Relaxed structures from a DFT study of W on Se's site in free-standing monolayer WSSe (Janus 2H)

They can include metastable forms and reference structures, such as a clean host or a free molecule. Learned potentials proposed many of the starting structures, and made any amorphous part.

A slab (S36Se35W37, charge +2), relaxed in r2SCAN+rVV10:
108
Lattice="19.4011 0 0 -9.7005 16.8018 0 0 0 19" pbc="T T F"
Se 6.467 7.455 7.738
Se 9.701 7.465 7.73
Se 12.935 7.455 7.737
Se -4.855 10.265 7.725
Se -1.619 10.254 7.73
Se 1.62 10.253 7.73
Se 4.856 10.265 7.725
Se 8.088 10.278 7.722
Se 11.315 10.278 7.722
Se -6.481 13.1 7.741
Se -3.238 13.071 7.734
Se 0.001 13.067 7.733
Se 3.239 13.071 7.734
Se 6.482 13.1 7.741
Se 9.701 13.111 7.74
Se 6.439 1.872 7.785
Se 9.701 1.87 7.756
Se 12.963 1.872 7.785
Se -1.557 4.585 7.802
Se 1.559 4.585 7.803
Se 4.837 4.64 7.791
Se 14.565 4.64 7.791
Se 8.079 4.663 7.754
Se 11.323 4.663 7.753
Se -3.228 7.423 7.758
Se 0.001 7.445 7.763
Se 3.229 7.423 7.758
Se -4.859 15.884 7.779
Se -1.621 15.876 7.751
Se 1.622 15.876 7.752
Se 4.86 15.884 7.779
Se -8.108 15.972 7.801
Se 8.109 15.973 7.801
Se 3.157 1.856 7.877
Se 16.244 1.856 7.877
W 0.002 2.352 7.917
W 9.701 5.607 9.444
W -1.62 8.392 9.443
W 1.622 8.392 9.443
W 4.855 8.399 9.433
W 8.087 8.408 9.427
W 11.316 8.408 9.426
W 14.547 8.399 9.432
W -6.473 11.21 9.423
W -3.238 11.195 9.425
W 0.001 11.192 9.427
W 3.239 11.195 9.425
W 6.474 11.21 9.423
W 9.701 11.219 9.423
W -4.85 13.998 9.446
W -1.616 13.995 9.437
W 1.617 13.995 9.437
W 4.851 13.998 9.446
W 9.701 -0.001 9.451
W 0.001 0.178 9.519
W 4.841 2.799 9.519
W 8.086 2.803 9.46
W 11.316 2.803 9.46
W 14.561 2.799 9.519
W 0.001 5.614 9.525
W 3.223 5.574 9.497
W 6.467 5.601 9.459
W 12.935 5.601 9.458
W 16.179 5.574 9.497
W -8.095 14.034 9.454
W 8.096 14.034 9.454
W -6.456 16.783 9.531
W -3.229 16.798 9.47
W 3.23 16.798 9.47
W 6.457 16.783 9.531
W 1.633 2.801 9.728
W 17.77 2.801 9.727
S 6.493 1.864 11.008
S 9.701 1.865 10.987
S 12.91 1.864 11.008
S 4.865 4.685 11.021
S 8.092 4.677 10.984
S 11.31 4.677 10.984
S 14.538 4.685 11.021
S -3.251 7.477 10.98
S 0 7.513 10.992
S 3.252 7.477 10.981
S 6.476 7.484 10.969
S 9.701 7.483 10.963
S 12.927 7.484 10.968
S -4.859 10.271 10.955
S -1.622 10.269 10.959
S 1.623 10.269 10.959
S 4.861 10.271 10.955
S 8.089 10.278 10.953
S 11.313 10.278 10.953
S -6.478 13.066 10.966
S -3.23 13.051 10.965
S 0.001 13.055 10.963
S 3.231 13.051 10.965
S 6.479 13.067 10.966
S 9.701 13.075 10.97
S -4.815 15.83 11.01
S 4.816 15.831 11.01
S -8.099 15.879 11.013
S -1.605 15.853 10.982
S 1.606 15.853 10.982
S 8.1 15.879 11.013
S 3.316 1.801 11.127
S 16.086 1.801 11.127
S -1.613 4.759 11.11
S 1.614 4.759 11.111
S 0.001 1.885 11.278

A slab (S36Se35W37, charge +2), relaxed in r2SCAN+rVV10:
108
Lattice="19.4011 0 0 -9.7005 16.8018 0 0 0 19" pbc="T T F"
Se 9.7 1.871 7.724
Se 12.964 1.869 7.747
Se 8.075 4.667 7.729
Se 11.326 4.666 7.726
Se -3.221 7.439 7.746
Se 6.463 7.46 7.732
Se 9.7 7.467 7.722
Se 12.939 7.459 7.726
Se -4.855 10.265 7.724
Se -1.618 10.26 7.728
Se 1.62 10.26 7.731
Se 4.854 10.264 7.73
Se 8.087 10.274 7.732
Se 11.312 10.274 7.729
Se -6.489 13.092 7.75
Se -3.242 13.07 7.727
Se 0 13.067 7.723
Se 3.241 13.068 7.731
Se -1.623 15.873 7.728
Se 1.622 15.872 7.728
Se 3.148 1.848 7.824
Se 16.251 1.843 7.82
Se 6.436 1.873 7.751
Se -1.553 4.603 7.819
Se 1.562 4.606 7.835
Se 14.579 4.65 7.758
Se 4.824 4.653 7.769
Se 3.224 7.439 7.755
Se 0.002 7.453 7.766
Se 6.486 13.09 7.755
Se 9.698 13.097 7.768
Se -4.864 15.875 7.765
Se 4.863 15.872 7.766
Se 8.108 15.946 7.834
Se -8.111 15.954 7.823
W 0.056 1.833 7.903
W 6.471 0.001 9.443
W 9.7 0.003 9.424
W 12.929 0 9.443
W 8.083 2.802 9.429
W 11.32 2.802 9.427
W 6.463 5.597 9.441
W 9.702 5.601 9.423
W 12.941 5.596 9.433
W -1.62 8.404 9.442
W 1.62 8.404 9.447
W 4.852 8.398 9.434
W 8.086 8.399 9.426
W 11.317 8.399 9.423
W 14.55 8.396 9.426
W -3.237 11.198 9.423
W -0.001 11.201 9.425
W 3.236 11.199 9.428
W 6.47 11.2 9.434
W 9.701 11.205 9.44
W 12.931 11.2 9.428
W -4.85 13.996 9.443
W -1.618 14.001 9.423
W 1.616 14.001 9.425
W 4.848 13.996 9.447
W 4.832 2.795 9.481
W 14.57 2.794 9.473
W -3.219 5.585 9.472
W -0.002 5.628 9.525
W 3.223 5.59 9.485
W -8.089 14.019 9.48
W 8.087 14.016 9.485
W -6.443 16.788 9.527
W 6.442 16.789 9.525
W -0.001 0.053 9.647
W -1.544 2.757 9.61
W 1.569 2.772 9.646
S 6.485 1.871 10.976
S 9.702 1.87 10.955
S 12.92 1.871 10.972
S 4.861 4.671 10.995
S 8.091 4.668 10.96
S 11.316 4.668 10.957
S 14.545 4.67 10.985
S -3.245 7.475 10.972
S -0.003 7.523 10.997
S 3.245 7.482 10.981
S 6.474 7.469 10.963
S 9.703 7.465 10.955
S 12.932 7.467 10.957
S -4.853 10.264 10.955
S -1.622 10.279 10.96
S 1.618 10.28 10.963
S 4.853 10.266 10.961
S 8.085 10.26 10.963
S 11.319 10.26 10.96
S -6.463 13.05 10.975
S 6.46 13.05 10.981
S -3.226 13.058 10.959
S -0.002 13.068 10.954
S 3.223 13.059 10.963
S 9.702 13.056 10.995
S -4.8 15.839 10.996
S 4.8 15.841 10.998
S -1.605 15.865 10.959
S 1.604 15.866 10.96
S 3.29 1.829 11.073
S 16.126 1.838 11.056
S -1.613 4.716 11.055
S 1.61 4.735 11.075
S -8.023 15.837 11.072
S 8.021 15.838 11.075
S 0.001 1.865 11.278

A slab (S36Se35W37, charge +2, net moment 2 μB), relaxed in r2SCAN+rVV10:
108
Lattice="19.4011 0 0 -9.7005 16.8018 0 0 0 19" pbc="T T F"
Se 11.326 4.665 7.744
Se 9.701 7.467 7.742
Se 12.94 7.461 7.744
W 0.463 1.6 7.778
Se 3.134 1.831 7.805
Se 6.43 1.876 7.78
Se 9.703 1.868 7.752
Se 12.967 1.866 7.762
Se 16.273 1.864 7.822
Se -1.562 4.577 7.822
Se 14.58 4.65 7.768
Se 4.822 4.655 7.788
Se 8.074 4.665 7.75
Se -3.217 7.439 7.762
Se 0.001 7.436 7.795
Se 3.216 7.431 7.785
Se 6.46 7.463 7.755
Se -4.85 10.265 7.752
Se -1.617 10.257 7.758
Se 1.617 10.259 7.762
Se 4.851 10.267 7.757
Se 8.083 10.276 7.755
Se 11.314 10.277 7.75
Se -6.493 13.096 7.78
Se -3.243 13.072 7.761
Se 0.001 13.067 7.758
Se 3.241 13.072 7.762
Se 6.489 13.101 7.784
Se 9.696 13.098 7.788
Se -4.858 15.873 7.793
Se -1.625 15.874 7.761
Se 1.625 15.874 7.758
Se 4.878 15.883 7.795
Se -8.103 15.973 7.805
Se 1.55 4.577 7.865
Se 8.128 15.971 7.865
W 11.329 2.805 9.447
W 9.701 5.599 9.442
W 12.943 5.595 9.448
W 8.087 8.399 9.447
W 11.319 8.401 9.442
W 14.552 8.388 9.447
W 6.465 0.006 9.474
W 9.7 0.002 9.453
W 12.938 0.006 9.467
W 16.169 0.019 9.535
W -1.481 2.721 9.546
W 4.818 2.802 9.506
W 8.083 2.803 9.453
W 14.575 2.795 9.478
W -3.217 5.582 9.478
W -0.016 5.589 9.535
W 3.223 5.573 9.509
W 6.463 5.598 9.461
W -1.62 8.394 9.467
W 1.614 8.401 9.476
W 4.848 8.396 9.458
W -3.236 11.2 9.453
W -0.003 11.197 9.457
W 3.237 11.199 9.458
W 6.47 11.205 9.458
W 9.7 11.206 9.461
W 12.931 11.2 9.452
W -4.856 14.001 9.474
W -1.617 14.002 9.457
W 1.619 14.006 9.457
W 4.849 14.003 9.476
W 8.102 14.024 9.509
W 11.299 14.029 9.506
W -6.446 16.789 9.547
W 0.013 0.021 9.703
W 1.605 2.778 9.703
S 6.477 1.884 11.002
S 9.708 1.873 10.979
S 12.936 1.874 10.995
S 16.187 1.887 11.042
S -1.625 4.639 11.042
S 4.866 4.669 11.023
S 8.09 4.669 10.982
S 11.32 4.672 10.976
S 14.551 4.667 10.995
S -3.24 7.462 10.995
S -0.008 7.492 11.018
S 3.24 7.472 11.004
S 6.473 7.471 10.985
S 9.706 7.464 10.975
S 12.931 7.463 10.976
S -4.852 10.258 10.979
S -1.625 10.269 10.989
S 1.617 10.277 10.994
S 4.855 10.264 10.987
S 8.084 10.26 10.985
S 11.319 10.261 10.982
S -6.477 13.051 11.001
S -3.231 13.06 10.99
S 0.001 13.067 10.986
S 3.226 13.063 10.994
S 6.466 13.059 11.004
S 9.707 13.053 11.023
S -4.807 15.843 11.031
S -1.608 15.87 10.99
S 1.612 15.874 10.989
S 4.825 15.863 11.018
S 3.297 1.829 11.115
S 1.607 4.741 11.115
S -8.019 15.832 11.114
S 8.015 15.84 11.115
S 0.016 1.857 11.258

A slab (S36Se35W37, net moment 2 μB), relaxed in r2SCAN+rVV10:
108
Lattice="19.4011 0 0 -9.7005 16.8018 0 0 0 19" pbc="T T F"
W 0.208 1.8 7.762
Se 6.441 1.861 7.813
Se 9.702 1.867 7.789
Se 12.962 1.874 7.802
Se 4.816 4.641 7.812
Se 8.072 4.661 7.785
Se 11.321 4.666 7.786
Se 14.567 4.66 7.812
Se -3.226 7.443 7.807
Se -0.01 7.444 7.813
Se 3.209 7.427 7.795
Se 6.457 7.457 7.775
Se 9.699 7.468 7.776
Se 12.937 7.465 7.788
Se -4.85 10.266 7.792
Se -1.618 10.259 7.793
Se 1.615 10.257 7.784
Se 4.85 10.268 7.772
Se 8.088 10.279 7.775
Se 11.318 10.278 7.786
Se -6.474 13.088 7.814
Se -3.236 13.068 7.8
Se 0.002 13.067 7.787
Se 3.244 13.076 7.782
Se 6.492 13.107 7.791
Se 9.709 13.104 7.81
Se -4.856 15.869 7.838
Se -1.619 15.87 7.799
Se 1.626 15.875 7.789
Se 4.872 15.891 7.807
Se 3.152 1.832 7.882
Se 16.252 1.881 7.854
Se -1.588 4.597 7.86
Se 1.516 4.56 7.863
Se -8.096 15.941 7.878
Se 8.136 15.999 7.852
W 9.706 0.001 9.488
W 12.938 0.003 9.495
W 16.159 0.017 9.544
W 4.84 2.791 9.533
W 8.082 2.799 9.488
W 11.321 2.802 9.486
W 14.563 2.806 9.521
W 3.203 5.571 9.514
W 6.454 5.595 9.484
W 9.695 5.602 9.476
W 12.932 5.601 9.491
W 16.166 5.592 9.525
W -1.619 8.4 9.501
W 1.612 8.395 9.492
W 4.843 8.394 9.47
W 8.078 8.403 9.469
W 11.312 8.403 9.478
W 14.55 8.398 9.49
W -6.467 11.201 9.491
W -3.232 11.197 9.491
W 0.003 11.199 9.484
W 3.237 11.201 9.473
W 6.47 11.21 9.469
W 9.698 11.211 9.484
W -8.08 14.007 9.533
W -4.842 13.992 9.515
W -1.61 13.998 9.492
W 1.623 14.002 9.481
W 4.856 14.011 9.487
W 8.098 14.041 9.509
W -3.223 16.798 9.514
W -1.556 2.771 9.597
W -0.023 5.611 9.554
W -6.445 16.782 9.582
W 0.026 0.05 9.656
W 1.586 2.762 9.678
S 6.485 1.872 11.038
S 9.705 1.87 11.015
S 12.928 1.87 11.027
S 4.846 4.673 11.035
S 8.08 4.672 11.01
S 11.308 4.671 11.013
S 14.536 4.674 11.042
S -3.241 7.474 11.033
S -0.003 7.5 11.049
S 3.238 7.463 11.013
S 6.462 7.471 11.001
S 9.691 7.471 11.002
S 12.924 7.472 11.014
S -4.851 10.263 11.019
S -1.613 10.273 11.021
S 1.626 10.271 11.01
S 4.855 10.266 10.996
S 8.077 10.268 11.001
S 11.31 10.266 11.012
S -6.461 13.048 11.041
S -3.217 13.055 11.029
S 0.011 13.064 11.015
S 3.239 13.063 11.007
S 6.475 13.07 11.009
S 9.692 13.065 11.034
S -1.596 15.863 11.027
S 1.618 15.866 11.017
S 4.831 15.859 11.039
S 3.291 1.834 11.125
S 16.152 1.867 11.082
S -1.629 4.684 11.087
S 1.598 4.715 11.11
S -8.036 15.832 11.118
S -4.802 15.839 11.068
S 8.046 15.866 11.098
S -0.007 1.868 11.238

A slab (S36Se35W37), relaxed in r2SCAN+rVV10:
108
Lattice="19.4011 0 0 -9.7005 16.8018 0 0 0 19" pbc="T T F"
Se 7.903 15.728 7.533
Se 16.317 1.839 7.821
Se 9.701 1.871 7.816
Se 12.99 1.879 7.817
Se 8.077 4.66 7.823
Se 11.337 4.668 7.811
Se 14.607 4.666 7.845
Se 3.211 7.423 7.841
Se 6.46 7.452 7.82
Se 9.706 7.465 7.811
Se 12.949 7.465 7.821
Se 1.607 10.25 7.822
Se 4.843 10.245 7.813
Se -4.854 10.282 7.829
Se -1.624 10.263 7.833
Se 8.092 10.268 7.818
Se 11.322 10.281 7.826
Se 6.476 13.039 7.819
Se -3.263 13.091 7.848
Se -0.017 13.068 7.817
Se 3.224 13.052 7.798
Se -1.642 15.88 7.838
Se 1.608 15.871 7.803
Se 4.816 15.856 7.787
Se 6.427 1.869 7.868
Se 1.549 4.547 7.933
Se 4.821 4.639 7.863
Se -3.212 7.446 7.854
Se 0 7.434 7.868
Se -6.511 13.139 7.892
Se 9.721 13.103 7.859
Se -4.91 15.908 7.923
Se 3.135 1.861 7.972
Se -1.557 4.592 7.966
W -0.557 1.07 8.135
Se -8.238 16.096 8.128
W 9.707 0.005 9.513
W 8.09 2.801 9.528
W 11.339 2.799 9.502
W 14.617 2.793 9.533
W 6.467 5.596 9.529
W 9.71 5.597 9.508
W 12.953 5.591 9.518
W -4.847 8.406 9.525
W -1.611 8.408 9.548
W 1.616 8.399 9.539
W 4.843 8.386 9.518
W 8.086 8.394 9.511
W 11.321 8.398 9.513
W -6.471 11.21 9.533
W -3.237 11.208 9.53
W -0.002 11.205 9.519
W 3.23 11.193 9.507
W 6.458 11.182 9.514
W 9.699 11.204 9.529
W -1.617 14.007 9.529
W 1.615 14 9.501
W 4.842 13.993 9.491
W 8.08 14.007 9.524
W 6.467 16.729 9.473
W 3.239 16.795 9.498
W 6.473 0.006 9.569
W 4.839 2.81 9.6
W -3.222 5.6 9.584
W 0.009 5.613 9.619
W 3.223 5.58 9.567
W -4.856 14.016 9.581
W 11.274 14.028 9.629
W 3.264 0.043 9.713
W 1.525 2.734 9.692
W -1.551 2.801 9.759
W 0.036 0.066 10.161
S 9.726 1.871 11.041
S 12.963 1.87 11.028
S 8.099 4.672 11.049
S 11.328 4.66 11.037
S 6.472 7.469 11.046
S 9.705 7.462 11.039
S 12.935 7.462 11.045
S 1.62 10.28 11.05
S 4.841 10.257 11.042
S 8.079 10.256 11.045
S 6.448 13.05 11.033
S 0.01 13.073 11.045
S 3.232 13.065 11.029
S 4.834 15.85 11.021
S 1.626 15.867 11.031
S 16.142 1.782 11.093
S 6.497 1.881 11.091
S 14.55 4.646 11.072
S 1.63 4.68 11.134
S 4.866 4.693 11.092
S -3.242 7.495 11.077
S 0.009 7.513 11.101
S 3.237 7.47 11.068
S -4.854 10.27 11.056
S -1.615 10.285 11.061
S 11.316 10.258 11.051
S -6.471 13.042 11.096
S 9.656 13.045 11.089
S -3.218 13.063 11.073
S -4.776 15.854 11.15
S -1.585 15.87 11.064
S 3.259 1.917 11.2
S -1.612 4.768 11.193
S 7.925 15.792 11.179
S -7.901 15.755 11.348
S 0.006 2.015 11.467

A slab (S36Se35W37, charge +1, net moment 1 μB), relaxed in r2SCAN+rVV10:
108
Lattice="19.4011 0 0 -9.7005 16.8018 0 0 0 19" pbc="T T F"
Se 9.701 7.464 7.746
Se 8.086 10.274 7.748
Se 11.316 10.274 7.748
Se 6.427 1.868 7.785
Se 9.701 1.866 7.76
Se 12.974 1.868 7.785
W 0.003 2.352 7.798
Se -1.535 4.596 7.819
Se 1.537 4.597 7.82
Se 4.823 4.644 7.794
Se 14.579 4.644 7.794
Se 8.075 4.661 7.759
Se 11.327 4.661 7.759
Se -3.221 7.43 7.785
Se 3.222 7.43 7.785
Se 0.001 7.455 7.802
Se 6.461 7.457 7.755
Se 12.941 7.457 7.755
Se -4.852 10.266 7.754
Se -1.618 10.257 7.764
Se 1.619 10.257 7.764
Se 4.854 10.266 7.754
Se -6.485 13.095 7.766
Se -3.241 13.071 7.759
Se 0.001 13.066 7.758
Se 3.242 13.071 7.759
Se 6.486 13.096 7.766
Se 9.701 13.097 7.766
Se -4.874 15.88 7.792
Se -1.625 15.872 7.764
Se 1.626 15.872 7.764
Se 4.875 15.88 7.792
Se -8.13 15.955 7.818
Se 8.132 15.957 7.817
Se 3.12 1.851 7.871
Se 16.281 1.852 7.871
W 9.701 5.6 9.45
W 8.085 8.401 9.445
W 11.317 8.401 9.445
W -6.472 11.207 9.45
W 6.474 11.208 9.449
W 9.701 11.209 9.45
W 9.701 -0.001 9.458
W 0.002 0.14 9.54
W 4.824 2.796 9.512
W 8.079 2.799 9.459
W 11.322 2.799 9.459
W 14.577 2.796 9.512
W -3.217 5.573 9.51
W 3.218 5.573 9.51
W 6.461 5.596 9.464
W 12.941 5.596 9.464
W -1.619 8.399 9.479
W 1.62 8.399 9.479
W 4.853 8.397 9.456
W 14.549 8.397 9.456
W -3.238 11.199 9.455
W 0.001 11.198 9.458
W 3.239 11.199 9.454
W -4.854 13.999 9.467
W -1.618 13.999 9.457
W 1.619 13.999 9.456
W 4.856 14 9.467
W 8.101 14.025 9.478
W 11.302 14.024 9.478
W -6.477 16.783 9.534
W -3.238 16.799 9.476
W 3.239 16.799 9.475
W 6.478 16.784 9.533
W 0 5.624 9.557
W -1.589 2.807 9.705
W 1.59 2.808 9.706
S 6.477 1.867 11.005
S 9.701 1.868 10.986
S 12.925 1.867 11.005
S 4.859 4.672 11.023
S 8.088 4.668 10.986
S 11.314 4.668 10.986
S 14.543 4.672 11.023
S -3.251 7.47 11.004
S 0 7.52 11.035
S 3.252 7.47 11.004
S 6.474 7.471 10.983
S 9.701 7.469 10.976
S 12.928 7.471 10.983
S -4.859 10.269 10.981
S -1.623 10.277 10.992
S 1.625 10.277 10.992
S 4.86 10.269 10.981
S 8.087 10.268 10.976
S 11.315 10.268 10.976
S -6.477 13.066 10.992
S -3.232 13.06 10.988
S 0.001 13.066 10.986
S 3.234 13.061 10.988
S 6.478 13.067 10.991
S 9.701 13.064 10.997
S -4.829 15.843 11.019
S 4.831 15.843 11.018
S -8.102 15.873 11.039
S -1.61 15.863 10.992
S 1.611 15.863 10.991
S 8.103 15.874 11.039
S 3.29 1.814 11.113
S 16.113 1.815 11.112
S -1.619 4.745 11.121
S 1.619 4.746 11.122
S 0.001 1.876 11.254

A slab (S36Se35W37, charge +1, net moment 3 μB), relaxed in r2SCAN+rVV10:
108
Lattice="19.4011 0 0 -9.7005 16.8018 0 0 0 19" pbc="T T F"
W 0.019 2.3 7.748
Se 6.433 1.865 7.818
Se 9.701 1.865 7.797
Se 12.969 1.865 7.817
Se 4.831 4.65 7.825
Se 8.077 4.663 7.795
Se 11.325 4.663 7.795
Se 14.571 4.651 7.825
Se -3.225 7.445 7.815
Se 3.227 7.444 7.816
Se 0 7.456 7.829
Se 6.463 7.461 7.796
Se 9.701 7.467 7.788
Se 12.939 7.462 7.795
Se -4.853 10.271 7.797
Se -1.617 10.262 7.804
Se 1.619 10.261 7.804
Se 4.855 10.27 7.797
Se 8.087 10.275 7.793
Se 11.316 10.276 7.793
Se -6.483 13.093 7.812
Se -3.241 13.072 7.804
Se 0.001 13.069 7.8
Se 3.243 13.072 7.803
Se 6.485 13.093 7.811
Se 9.702 13.096 7.819
Se -4.875 15.877 7.834
Se -1.624 15.871 7.803
Se 1.626 15.871 7.803
Se 4.878 15.878 7.834
Se 3.134 1.839 7.876
Se 16.267 1.841 7.873
Se -1.564 4.602 7.864
Se 1.563 4.606 7.864
Se -8.134 15.954 7.877
Se 8.135 15.954 7.874
W 9.702 0 9.497
W 4.823 2.794 9.536
W 8.081 2.8 9.495
W 11.323 2.8 9.495
W 14.58 2.794 9.534
W 3.233 5.591 9.538
W 6.465 5.596 9.501
W 9.701 5.6 9.488
W 12.937 5.596 9.501
W 16.169 5.594 9.537
W -4.851 8.4 9.496
W -1.62 8.399 9.512
W 1.62 8.398 9.512
W 4.853 8.4 9.496
W 8.085 8.401 9.488
W 11.317 8.401 9.488
W -6.472 11.207 9.496
W -3.236 11.2 9.497
W 0.001 11.201 9.499
W 3.238 11.2 9.497
W 6.474 11.207 9.495
W 9.701 11.205 9.498
W -8.09 14.018 9.529
W -4.855 13.998 9.513
W -1.618 14.001 9.499
W 1.62 14.002 9.499
W 4.857 13.998 9.513
W 8.092 14.019 9.529
W -3.235 16.798 9.514
W 3.237 16.799 9.514
W 16.178 -0.001 9.57
W -0.002 0.098 9.613
W -0.001 5.615 9.569
W -6.473 16.799 9.571
W -1.592 2.77 9.682
W 1.6 2.775 9.69
S 6.475 1.871 11.038
S 9.702 1.87 11.023
S 12.929 1.871 11.037
S 8.089 4.667 11.024
S 11.313 4.667 11.024
S -3.248 7.475 11.043
S 3.25 7.474 11.043
S 6.473 7.47 11.024
S 9.701 7.468 11.018
S 12.929 7.469 11.024
S -4.856 10.269 11.025
S -1.62 10.274 11.031
S 1.621 10.274 11.031
S 4.858 10.269 11.024
S 8.087 10.264 11.023
S 11.315 10.264 11.023
S -6.47 13.062 11.043
S -3.231 13.061 11.032
S 0.001 13.068 11.028
S 3.233 13.062 11.032
S 6.471 13.062 11.042
S 9.701 13.059 11.044
S -1.609 15.866 11.034
S 1.612 15.866 11.033
S 3.285 1.828 11.141
S 16.122 1.831 11.137
S -1.62 4.717 11.115
S 1.619 4.722 11.119
S 4.859 4.673 11.055
S 14.544 4.673 11.053
S 0 7.504 11.06
S -4.83 15.848 11.062
S 4.834 15.849 11.06
S -8.099 15.861 11.097
S 8.099 15.86 11.097
S 0.001 1.874 11.252

A slab (S36Se35W37, charge +2), relaxed in HSE06:
108
Lattice="19.3317 0 0 -9.6658 16.7417 0 0 0 19" pbc="T T F"
Se 6.444 7.428 7.748
Se 9.666 7.437 7.74
Se 12.889 7.428 7.748
Se -4.838 10.228 7.736
Se -1.614 10.217 7.741
Se 1.614 10.217 7.741
Se 4.838 10.228 7.736
Se 8.058 10.24 7.732
Se 11.274 10.24 7.732
Se -3.227 13.024 7.746
Se 0 13.019 7.745
Se 3.227 13.024 7.746
Se 9.666 13.062 7.746
Se 6.416 1.864 7.795
Se 9.666 1.861 7.766
Se 12.916 1.864 7.794
Se -1.555 4.573 7.803
Se 1.555 4.574 7.804
Se 4.822 4.622 7.798
Se 8.051 4.645 7.764
Se 11.281 4.645 7.763
Se 14.51 4.622 7.798
Se -3.218 7.397 7.768
Se 0 7.42 7.771
Se 3.218 7.396 7.768
Se -6.458 13.053 7.751
Se 6.458 13.053 7.75
Se -4.842 15.826 7.789
Se -1.616 15.818 7.763
Se 1.616 15.818 7.763
Se 4.843 15.826 7.789
Se -8.078 15.916 7.807
Se 8.079 15.916 7.807
Se 3.144 1.847 7.884
Se 16.188 1.848 7.883
W 0.001 2.392 7.904
W 9.666 5.586 9.449
W -1.614 8.36 9.448
W 1.614 8.36 9.448
W 4.837 8.368 9.439
W 8.057 8.377 9.432
W 11.275 8.377 9.432
W 14.495 8.368 9.438
W -6.451 11.17 9.429
W -3.226 11.154 9.432
W 0 11.151 9.434
W 3.227 11.154 9.432
W 6.451 11.17 9.429
W 9.666 11.178 9.428
W -1.611 13.944 9.444
W 1.611 13.944 9.444
W 0 0.179 9.518
W 4.823 2.789 9.522
W 8.056 2.791 9.466
W 11.276 2.791 9.466
W 14.509 2.789 9.522
W 0 5.591 9.524
W 3.213 5.55 9.501
W 6.444 5.58 9.464
W 12.889 5.58 9.463
W 16.119 5.55 9.5
W -4.834 13.948 9.453
W 4.834 13.948 9.453
W -8.07 13.984 9.456
W 8.07 13.984 9.456
W -6.436 16.723 9.534
W -3.218 16.737 9.477
W 0 16.74 9.458
W 3.219 16.737 9.476
W 6.436 16.724 9.533
W 1.629 2.793 9.729
W 17.703 2.792 9.728
S 6.467 1.857 11.01
S 9.666 1.858 10.989
S 12.865 1.856 11.01
S 4.848 4.667 11.022
S 8.063 4.659 10.986
S 11.269 4.659 10.986
S 14.484 4.667 11.022
S -3.239 7.447 10.981
S 3.239 7.447 10.982
S 0 7.482 10.993
S 6.452 7.456 10.971
S 9.666 7.455 10.965
S 12.88 7.456 10.971
S -4.843 10.234 10.957
S -1.616 10.23 10.962
S 1.617 10.23 10.962
S 4.844 10.234 10.957
S 8.06 10.241 10.955
S 11.272 10.241 10.955
S -6.458 13.021 10.967
S -3.22 13.004 10.968
S 0 13.007 10.966
S 3.22 13.004 10.968
S 6.458 13.021 10.967
S 9.666 13.028 10.97
S -8.077 15.825 11.011
S -4.801 15.774 11.012
S -1.6 15.795 10.986
S 1.601 15.795 10.986
S 4.801 15.774 11.012
S 8.077 15.825 11.011
S 3.304 1.794 11.128
S 16.028 1.794 11.128
S -1.608 4.742 11.111
S 1.608 4.743 11.112
S 0 1.876 11.268

A slab (S36Se35W37, charge +2), relaxed in HSE06:
108
Lattice="19.3317 0 0 -9.6658 16.7417 0 0 0 19" pbc="T T F"
Se 9.666 1.864 7.724
Se 12.92 1.862 7.748
Se 11.286 4.649 7.724
Se 8.045 4.651 7.728
Se -3.208 7.412 7.748
Se 6.439 7.434 7.732
Se 9.665 7.441 7.72
Se 12.893 7.433 7.724
Se -4.837 10.229 7.724
Se -1.612 10.224 7.729
Se 1.614 10.223 7.734
Se 4.837 10.229 7.732
Se 8.058 10.239 7.732
Se 11.272 10.239 7.728
Se -3.23 13.024 7.728
Se 0 13.021 7.724
Se 3.23 13.023 7.734
Se -1.618 15.817 7.728
Se 1.617 15.816 7.729
Se 3.131 1.84 7.829
Se 16.198 1.834 7.824
Se 6.41 1.867 7.752
Se -1.544 4.586 7.823
Se 1.554 4.589 7.841
Se 4.805 4.638 7.77
Se 14.529 4.633 7.757
Se 0.003 7.425 7.77
Se 3.211 7.412 7.758
Se -6.466 13.047 7.751
Se 6.463 13.045 7.758
Se 9.663 13.052 7.769
Se -4.848 15.821 7.768
Se 4.847 15.817 7.771
Se -8.083 15.902 7.828
Se 8.079 15.892 7.841
W 0.068 1.824 7.898
W 6.448 0.002 9.44
W 9.665 0.004 9.419
W 12.883 0 9.441
W 8.053 2.793 9.424
W 11.281 2.792 9.421
W 6.44 5.578 9.436
W 9.667 5.581 9.417
W 12.895 5.576 9.427
W -1.614 8.374 9.44
W 1.614 8.375 9.446
W 4.835 8.368 9.431
W 8.057 8.37 9.421
W 11.277 8.369 9.416
W 14.499 8.366 9.421
W -3.226 11.159 9.419
W -0.001 11.162 9.422
W 3.225 11.16 9.426
W 6.447 11.161 9.431
W 9.666 11.166 9.435
W 12.885 11.161 9.423
W -4.833 13.947 9.44
W 4.831 13.947 9.446
W -1.612 13.952 9.42
W 1.61 13.952 9.422
W 4.813 2.787 9.479
W 14.52 2.786 9.469
W -3.207 5.564 9.468
W -0.002 5.606 9.527
W 3.212 5.569 9.484
W -8.062 13.971 9.478
W 8.06 13.966 9.484
W -6.422 16.729 9.528
W 6.42 16.73 9.527
W -1.534 2.745 9.612
W -0.001 0.057 9.653
W 1.562 2.763 9.654
S 9.668 1.864 10.946
S 11.276 4.653 10.947
S 9.669 7.439 10.945
S 12.885 7.441 10.947
S -4.836 10.227 10.946
S -0.002 13.022 10.947
S 6.461 1.865 10.969
S 12.875 1.866 10.965
S 4.846 4.656 10.99
S 8.063 4.652 10.951
S 14.492 4.655 10.977
S -3.234 7.448 10.964
S 6.451 7.443 10.955
S -0.003 7.498 10.994
S 3.234 7.456 10.976
S -1.617 10.243 10.953
S 1.612 10.245 10.957
S 4.836 10.23 10.954
S 8.057 10.224 10.955
S 11.279 10.223 10.951
S -6.44 13.004 10.968
S -3.214 13.012 10.952
S 3.21 13.013 10.958
S 6.437 13.003 10.975
S 9.668 13.008 10.989
S -4.782 15.782 10.991
S -1.599 15.809 10.952
S 1.597 15.81 10.953
S 4.781 15.785 10.994
S 3.282 1.822 11.073
S 16.067 1.834 11.054
S -1.609 4.7 11.053
S 1.606 4.723 11.076
S -7.993 15.779 11.072
S 7.991 15.78 11.075
S 0 1.86 11.28
